Relaxed crystal structures

Ba2YInTe5 (Cmc21), relaxed in PBE:
{"group": "Cmc2_1", "cell": {"a": 4.576, "b": 20.558, "c": 14.282}, "sites": [["Ba", "4a", 0, 0.12, 0], ["Ba", "4a", 0, 0.1299, 0.366], ["Y", "4a", 0, 0.2091, 0.6629], ["In", "4a", 0, 0.4422, 0.2466], ["Te", "4a", 0, 0.0513, 0.6276], ["Te", "4a", 0, 0.2916, 0.0195], ["Te", "4a", 0, 0.3091, 0.3158], ["Te", "4a", 0, 0.3548, 0.6805], ["Te", "4a", 0, 0.4966, 0.919]]}

Ba2YInSe5 (Cmc21), relaxed in PBE:
{"group": "Cmc2_1", "cell": {"a": 4.301, "b": 19.152, "c": 13.448}, "sites": [["Ba", "4a", 0, 0.1183, 0], ["Ba", "4a", 0, 0.1314, 0.3661], ["Y", "4a", 0, 0.2108, 0.6615], ["In", "4a", 0, 0.4452, 0.2436], ["Se", "4a", 0, 0.0517, 0.6289], ["Se", "4a", 0, 0.2909, 0.0217], ["Se", "4a", 0, 0.3117, 0.3102], ["Se", "4a", 0, 0.3549, 0.6797], ["Se", "4a", 0, 0.4961, 0.914]]}

Ba2In2O5 (Ima2), relaxed in PBE:
{"group": "Ima2", "cell": {"a": 16.765, "b": 6.227, "c": 6.046}, "sites": [["Ba", "8c", 0.109, 0.0187, 0.5], ["In", "4a", 0, 0, 0.006], ["In", "4b", 0.25, 0.9345, 0.9744], ["O", "8c", 0.9908, 0.2549, 0.252], ["O", "8c", 0.1381, 0.0598, 0.033], ["O", "4b", 0.25, 0.8696, 0.6299]]}

Ba3In2P4 (C2/c), relaxed in PBE:
{"group": "C2/c", "cell": {"a": 14.073, "b": 10.937, "c": 7.17, "beta": 90.15}, "sites": [["Ba", "8f", 0.1236, 0.1291, 0.5474], ["Ba", "4e", 0, 0.4011, 0.25], ["In", "8f", 0.2965, 0.1227, 0.0862], ["P", "8f", 0.1156, 0.1743, 0.0254], ["P", "8f", 0.3426, 0.086, 0.4333]]}

NaBaInP2 (Cmc21), relaxed in PBE:
{"group": "Cmc2_1", "cell": {"a": 4.396, "b": 17.38, "c": 6.908}, "sites": [["Ba", "4a", 0, 0.3083, 0.48], ["Na", "4a", 0, 0.474, 0.1938], ["In", "4a", 0, 0.088, 0.3705], ["P", "4a", 0, 0.0567, -0.0075], ["P", "4a", 0, 0.3311, 0.9629]]}

LiBaInP2 (Pmc21), relaxed in PBE:
{"group": "Pmc2_1", "cell": {"a": 4.253, "b": 11.031, "c": 10.326}, "sites": [["Ba", "2a", 0, 0.0678, 0.245], ["Ba", "2b", 0.5, 0.4354, 0.7452], ["In", "2a", 0, 0.3528, 0.0379], ["In", "2a", 0, 0.7874, 0.0804], ["Li", "2b", 0.5, 0.1469, 0.9424], ["Li", "2b", 0.5, 0.693, 0.8998], ["P", "2a", 0, 0.4237, 0.4625], ["P", "2b", 0.5, 0.0886, 0.5039], ["P", "2a", 0, 0.7852, 0.331], ["P", "2b", 0.5, 0.7231, 0.6575]]}

KBaInP2 (Cmc21), relaxed in PBE:
{"group": "Cmc2_1", "cell": {"a": 4.434, "b": 18.022, "c": 7.944}, "sites": [["K", "4a", 0, 0.2912, 0.5], ["Ba", "4a", 0, 0.4519, 0.1842], ["In", "4a", 0, 0.091, 0.3129], ["P", "4a", 0, 0.0472, -0.0142], ["P", "4a", 0, 0.3371, 0.8885]]}

KBaInP2 (Ima2), relaxed in PBE:
{"group": "Ima2", "cell": {"a": 6.665, "b": 13.458, "c": 6.995}, "sites": [["In", "4a", 0, 0, 0], ["P", "4b", 0.25, 0.1179, 0.1745], ["P", "4b", 0.25, 0.9007, 0.7727], ["Ba", "4b", 0.25, 0.3653, 0.145], ["K", "4b", 0.25, 0.6596, 0.8053]]}

LiBaInP2 (P3m1), relaxed in PBE:
{"group": "P3m1", "cell": {"a": 4.375, "c": 7.602}, "sites": [["Ba", "1a", 0, 0, 0], ["P", "1b", "1/3", "2/3", 0.2464], ["In", "1b", "1/3", "2/3", 0.5778], ["P", "1c", "2/3", "1/3", 0.7086], ["Li", "1c", "2/3", "1/3", 0.3388]]}

LiBaInP2 (P2/m), relaxed in PBE:
{"group": "P2/m", "cell": {"a": 7.664, "b": 4.36, "c": 7.521, "beta": 90.82}, "sites": [["Ba", "1a", 0, 0, 0], ["Ba", "1e", 0.5, 0.5, 0], ["In", "2m", 0.326, 0, 0.6235], ["P", "2m", 0.3399, 0, 0.2762], ["Li", "2n", 0.8299, 0.5, 0.6207], ["P", "2n", 0.841, 0.5, 0.2675]]}

Ba2BiInSe5 (Cmc21), relaxed in PBE:
{"group": "Cmc2_1", "cell": {"a": 4.362, "b": 19.443, "c": 13.366}, "sites": [["Ba", "4a", 0, 0.1135, 0], ["Ba", "4a", 0, 0.1277, 0.3719], ["Bi", "4a", 0, 0.2163, 0.6603], ["In", "4a", 0, 0.4405, 0.2408], ["Se", "4a", 0, 0.047, 0.628], ["Se", "4a", 0, 0.2832, 0.0137], ["Se", "4a", 0, 0.3126, 0.3166], ["Se", "4a", 0, 0.3577, 0.6832], ["Se", "4a", 0, 0.4968, 0.9107]]}
